Relaxed surfaces of YTc4P2 (Cmmm)

Miller indices refer to the conventional cell with roughly a = 4.0 Å, b = 13.5 Å, c = 4.0 Å. A slab's termination, or an adsorbate's site, needn't be the most stable one. Unless it was free, the lattice is the bulk crystal's, which may come from another functional.

A (010) slab (8 P, 16 Tc and 4 Y atoms), relaxed in RPBE:
28
Lattice="4.0686 0 0 0 8.052 0 0 0 28.9051" pbc="T T F"
Y 0 0 7.949
P 2.034 1.954 8.728
P 2.034 6.098 8.728
Tc 0 2.008 10.121
Tc 0 6.044 10.121
Tc 2.034 0 10.318
Tc 2.034 4.026 10.284
Tc 0 4.026 11.829
Tc 0 0 11.852
Tc 2.034 2.032 11.968
Tc 2.034 6.02 11.968
P 0 2.02 13.261
P 0 6.032 13.261
Y 2.034 0 14.448
Y 2.034 4.026 14.457
P 0 2.006 15.644
P 0 6.046 15.644
Tc 2.034 1.994 16.937
Tc 2.034 6.058 16.937
Tc 0 0 17.077
Tc 0 4.026 17.053
Tc 2.034 0 18.621
Tc 2.034 4.026 18.587
Tc 0 2.018 18.784
Tc 0 6.034 18.784
P 2.034 2.072 20.177
P 2.034 5.98 20.177
Y 0 4.026 20.956

A (010) slab with H added as an adsorbate (1 H, 16 P, 32 Tc and 8 Y atoms), relaxed in RPBE with the first 30 atoms held:
57
Lattice="-8.1372 0 0 -4.0686 -8.052 0 0 0 28.9051" pbc="T T F"
Y -4.069 0 6.699
Y 0 0 6.699
P -10.171 -6.098 7.478
P -6.103 -6.098 7.478
P -6.103 -1.954 7.478
P -2.034 -1.954 7.478
Tc -8.137 -6.044 8.871
Tc -4.069 -6.044 8.871
Tc -8.137 -2.008 8.871
Tc -4.069 -2.008 8.871
Tc -6.103 -4.026 9.034
Tc -2.034 -4.026 9.034
Tc -6.103 0 9.068
Tc -2.034 0 9.068
Tc -8.137 -4.026 10.579
Tc -4.069 -4.026 10.579
Tc -4.069 0 10.602
Tc 0 0 10.602
Tc -10.171 -6.02 10.718
Tc -6.103 -6.02 10.718
Tc -6.103 -2.032 10.718
Tc -2.034 -2.032 10.718
P -8.137 -6.032 12.011
P -4.069 -6.032 12.011
P -8.137 -2.02 12.011
P -4.069 -2.02 12.011
Y -6.103 -4.026 13.207
Y -2.034 -4.026 13.207
Y -6.103 0 13.198
Y -2.034 0 13.198
P -8.137 -6.05 14.397
P -4.069 -6.044 14.39
P -8.138 -2.008 14.39
P -4.068 -2.002 14.397
Tc -10.173 -6.062 15.695
Tc -6.102 -6.063 15.696
Tc -6.104 -1.99 15.695
Tc -2.034 -1.989 15.696
Tc -8.137 -4.025 15.788
Tc -4.069 -4.027 15.788
Tc -4.069 0 15.825
Tc 0 0 15.765
Tc -6.103 -4.026 17.326
Tc -2.035 -4.026 17.326
Tc -6.1 0 17.385
Tc -2.037 0 17.386
Tc -8.138 -6.029 17.528
Tc -4.069 -2.023 17.528
Tc -4.069 -6.028 17.553
Tc -8.137 -2.024 17.553
H -0.003 0 17.769
P -6.12 -5.95 18.95
P -10.156 -5.95 18.951
P -6.087 -2.102 18.951
P -2.052 -2.102 18.95
Y -8.138 -4.021 19.734
Y -4.07 -4.031 19.734

A (010) slab with H added as an adsorbate (1 H, 16 P, 32 Tc and 8 Y atoms), relaxed in RPBE with the first 30 atoms held:
57
Lattice="-8.1372 0 0 -4.0686 -8.052 0 0 0 28.9051" pbc="T T F"
Y -4.069 0 6.699
Y 0 0 6.699
P -10.171 -6.098 7.478
P -6.103 -6.098 7.478
P -6.103 -1.954 7.478
P -2.034 -1.954 7.478
Tc -8.137 -6.044 8.871
Tc -4.069 -6.044 8.871
Tc -8.137 -2.008 8.871
Tc -4.069 -2.008 8.871
Tc -6.103 -4.026 9.034
Tc -2.034 -4.026 9.034
Tc -6.103 0 9.068
Tc -2.034 0 9.068
Tc -8.137 -4.026 10.579
Tc -4.069 -4.026 10.579
Tc -4.069 0 10.602
Tc 0 0 10.602
Tc -10.171 -6.02 10.718
Tc -6.103 -6.02 10.718
Tc -6.103 -2.032 10.718
Tc -2.034 -2.032 10.718
P -8.137 -6.032 12.011
P -4.069 -6.032 12.011
P -8.137 -2.02 12.011
P -4.069 -2.02 12.011
Y -6.103 -4.026 13.207
Y -2.034 -4.026 13.207
Y -6.103 0 13.198
Y -2.034 0 13.198
P -8.145 -6.045 14.387
P -4.062 -6.045 14.387
P -8.145 -2.007 14.388
P -4.062 -2.007 14.388
Tc -10.172 -6.058 15.687
Tc -6.103 -6.054 15.677
Tc -6.104 -1.999 15.677
Tc -2.035 -1.994 15.688
Tc -8.133 -4.026 15.805
Tc -4.074 -4.026 15.805
Tc -4.07 0 15.827
Tc 0 0 15.827
Tc -6.104 -4.026 17.34
Tc -6.103 -8.013 17.362
Tc -2.035 -4.028 17.361
Tc -6.104 -0.035 17.364
Tc -8.107 -6.028 17.541
Tc -4.1 -6.028 17.541
Tc -8.105 -2.025 17.543
Tc -4.102 -2.025 17.543
P -10.172 -6.038 18.771
P -2.035 -2.012 18.757
P -6.104 -5.941 18.958
P -6.104 -2.113 18.962
Y -8.312 -4.03 19.822
Y -3.895 -4.03 19.823
H -2.035 -4.006 21.073

A (010) slab with H added as an adsorbate (1 H, 16 P, 32 Tc and 8 Y atoms), relaxed in RPBE with the first 30 atoms held:
57
Lattice="-8.1372 0 0 -4.0686 -8.052 0 0 0 28.9051" pbc="T T F"
Y -4.069 0 6.699
Y 0 0 6.699
P -10.171 -6.098 7.478
P -6.103 -6.098 7.478
P -6.103 -1.954 7.478
P -2.034 -1.954 7.478
Tc -8.137 -6.044 8.871
Tc -4.069 -6.044 8.871
Tc -8.137 -2.008 8.871
Tc -4.069 -2.008 8.871
Tc -6.103 -4.026 9.034
Tc -2.034 -4.026 9.034
Tc -6.103 0 9.068
Tc -2.034 0 9.068
Tc -8.137 -4.026 10.579
Tc -4.069 -4.026 10.579
Tc -4.069 0 10.602
Tc 0 0 10.602
Tc -10.171 -6.02 10.718
Tc -6.103 -6.02 10.718
Tc -6.103 -2.032 10.718
Tc -2.034 -2.032 10.718
P -8.137 -6.032 12.011
P -4.069 -6.032 12.011
P -8.137 -2.02 12.011
P -4.069 -2.02 12.011
Y -6.103 -4.026 13.207
Y -2.034 -4.026 13.207
Y -6.103 0 13.198
Y -2.034 0 13.198
P -8.138 -6.049 14.391
P -4.068 -6.049 14.391
P -8.142 -2.002 14.393
P -4.064 -2.002 14.393
Tc -10.171 -6.063 15.686
Tc -6.103 -6.066 15.688
Tc -6.103 -1.987 15.684
Tc -2.034 -1.988 15.696
Tc -8.137 -4.027 15.794
Tc -4.069 -4.027 15.794
Tc -8.133 0.001 15.833
Tc -4.073 0.001 15.833
Tc -10.171 -4.036 17.337
Tc -6.103 -4.024 17.329
Tc -6.103 -8.02 17.375
Tc -6.103 0.001 17.382
Tc -8.141 -6.025 17.528
Tc -4.065 -6.025 17.528
Tc -8.11 -2.04 17.522
Tc -4.095 -2.04 17.522
P -2.034 -2.054 18.783
P -10.171 -5.961 18.944
P -6.103 -5.977 18.933
P -6.103 -2.1 18.981
Y -8.1 -4.056 19.723
Y -4.105 -4.056 19.723
H -2.034 -2.478 20.307

A (010) slab with S added as an adsorbate (16 P, 1 S, 32 Tc and 8 Y atoms), relaxed in RPBE with the first 30 atoms held:
57
Lattice="-8.1372 0 0 -4.0686 -8.052 0 0 0 28.9051" pbc="T T F"
Y -4.069 0 6.699
Y 0 0 6.699
P -10.171 -6.098 7.478
P -6.103 -6.098 7.478
P -6.103 -1.954 7.478
P -2.034 -1.954 7.478
Tc -8.137 -6.044 8.871
Tc -4.069 -6.044 8.871
Tc -8.137 -2.008 8.871
Tc -4.069 -2.008 8.871
Tc -6.103 -4.026 9.034
Tc -2.034 -4.026 9.034
Tc -6.103 0 9.068
Tc -2.034 0 9.068
Tc -8.137 -4.026 10.579
Tc -4.069 -4.026 10.579
Tc -4.069 0 10.602
Tc 0 0 10.602
Tc -10.171 -6.02 10.718
Tc -6.103 -6.02 10.718
Tc -6.103 -2.032 10.718
Tc -2.034 -2.032 10.718
P -8.137 -6.032 12.011
P -4.069 -6.032 12.011
P -8.137 -2.02 12.011
P -4.069 -2.02 12.011
Y -6.103 -4.026 13.207
Y -2.034 -4.026 13.207
Y -6.103 0 13.198
Y -2.034 0 13.198
P -8.134 -6.05 14.391
P -4.073 -6.05 14.391
P -8.131 -2.005 14.388
P -4.076 -2.005 14.388
Tc -10.172 -6.063 15.689
Tc -6.103 -6.059 15.691
Tc -6.103 -1.99 15.689
Tc -2.035 -1.99 15.677
Tc -8.142 -4.029 15.795
Tc -4.064 -4.029 15.795
Tc -4.069 0 15.835
Tc 0 0 15.835
Tc -6.103 -4.013 17.329
Tc -2.035 -4.018 17.325
Tc -10.172 -8.03 17.381
Tc -2.035 -0.036 17.368
Tc -8.16 -2.036 17.523
Tc -4.046 -2.036 17.523
Tc -8.158 -6.03 17.554
Tc -4.049 -6.03 17.554
P -6.103 -6.005 18.778
P -6.103 -2.025 18.809
P -10.172 -5.961 18.924
P -2.035 -2.096 18.974
Y -8.132 -3.95 19.811
Y -4.074 -3.95 19.811
S -6.103 -2.633 21.06

A (010) slab with S added as an adsorbate (16 P, 1 S, 32 Tc and 8 Y atoms), relaxed in RPBE with the first 30 atoms held:
57
Lattice="-8.1372 0 0 -4.0686 -8.052 0 0 0 28.9051" pbc="T T F"
Y -4.069 0 6.699
Y 0 0 6.699
P -10.171 -6.098 7.478
P -6.103 -6.098 7.478
P -6.103 -1.954 7.478
P -2.034 -1.954 7.478
Tc -8.137 -6.044 8.871
Tc -4.069 -6.044 8.871
Tc -8.137 -2.008 8.871
Tc -4.069 -2.008 8.871
Tc -6.103 -4.026 9.034
Tc -2.034 -4.026 9.034
Tc -6.103 0 9.068
Tc -2.034 0 9.068
Tc -8.137 -4.026 10.579
Tc -4.069 -4.026 10.579
Tc -4.069 0 10.602
Tc 0 0 10.602
Tc -10.171 -6.02 10.718
Tc -6.103 -6.02 10.718
Tc -6.103 -2.032 10.718
Tc -2.034 -2.032 10.718
P -8.137 -6.032 12.011
P -4.069 -6.032 12.011
P -8.137 -2.02 12.011
P -4.069 -2.02 12.011
Y -6.103 -4.026 13.207
Y -2.034 -4.026 13.207
Y -6.103 0 13.198
Y -2.034 0 13.198
P -8.128 -6.047 14.387
P -4.078 -6.047 14.387
P -8.128 -2.006 14.387
P -4.078 -2.006 14.387
Tc -10.171 -6.059 15.682
Tc -6.103 -6.061 15.692
Tc -6.103 -1.992 15.693
Tc -2.034 -1.995 15.681
Tc -8.148 -4.027 15.802
Tc -4.058 -4.027 15.802
Tc -4.068 0 15.832
Tc 0 0 15.832
Tc -6.103 -4.026 17.329
Tc -2.034 -4.026 17.339
Tc -10.171 -7.994 17.372
Tc -2.034 -0.058 17.372
Tc -8.18 -6.023 17.552
Tc -4.026 -6.023 17.552
Tc -8.179 -2.031 17.551
Tc -4.027 -2.031 17.551
P -6.103 -6.041 18.681
P -6.103 -2.008 18.681
P -10.171 -5.946 18.969
P -2.034 -2.097 18.974
Y -8.048 -4.024 19.907
Y -4.157 -4.024 19.907
S -6.103 -3.985 21.614

A (010) slab (16 P, 32 Tc and 8 Y atoms), relaxed in RPBE with the first 30 atoms held:
56
Lattice="-8.1372 0 0 -4.0686 -8.052 0 0 0 28.9051" pbc="T T F"
Y -4.069 0 6.699
Y 0 0 6.699
P -10.171 -6.098 7.478
P -6.103 -6.098 7.478
P -6.103 -1.954 7.478
P -2.034 -1.954 7.478
Tc -8.137 -6.044 8.871
Tc -4.069 -6.044 8.871
Tc -8.137 -2.008 8.871
Tc -4.069 -2.008 8.871
Tc -6.103 -4.026 9.034
Tc -2.034 -4.026 9.034
Tc -6.103 0 9.068
Tc -2.034 0 9.068
Tc -8.137 -4.026 10.579
Tc -4.069 -4.026 10.579
Tc -4.069 0 10.602
Tc 0 0 10.602
Tc -10.171 -6.02 10.718
Tc -6.103 -6.02 10.718
Tc -6.103 -2.032 10.718
Tc -2.034 -2.032 10.718
P -8.137 -6.032 12.011
P -4.069 -6.032 12.011
P -8.137 -2.02 12.011
P -4.069 -2.02 12.011
Y -6.103 -4.026 13.207
Y -2.034 -4.026 13.207
Y -6.103 0 13.198
Y -2.034 0 13.198
P -8.137 -6.047 14.393
P -4.069 -6.047 14.393
P -8.137 -2.005 14.393
P -4.069 -2.005 14.393
Tc -10.171 -6.058 15.686
Tc -6.103 -6.058 15.686
Tc -6.103 -1.994 15.686
Tc -2.034 -1.994 15.686
Tc -8.137 -4.026 15.801
Tc -4.069 -4.026 15.801
Tc -4.069 0 15.828
Tc 0 0 15.828
Tc -6.103 -4.026 17.338
Tc -2.034 -4.026 17.337
Tc -6.103 0 17.37
Tc -2.034 0 17.37
Tc -8.137 -6.032 17.534
Tc -4.068 -6.032 17.534
Tc -8.137 -2.02 17.534
Tc -4.068 -2.02 17.534
P -10.171 -5.98 18.927
P -6.103 -5.981 18.927
P -6.103 -2.072 18.927
P -2.034 -2.072 18.927
Y -8.138 -4.026 19.707
Y -4.068 -4.026 19.707
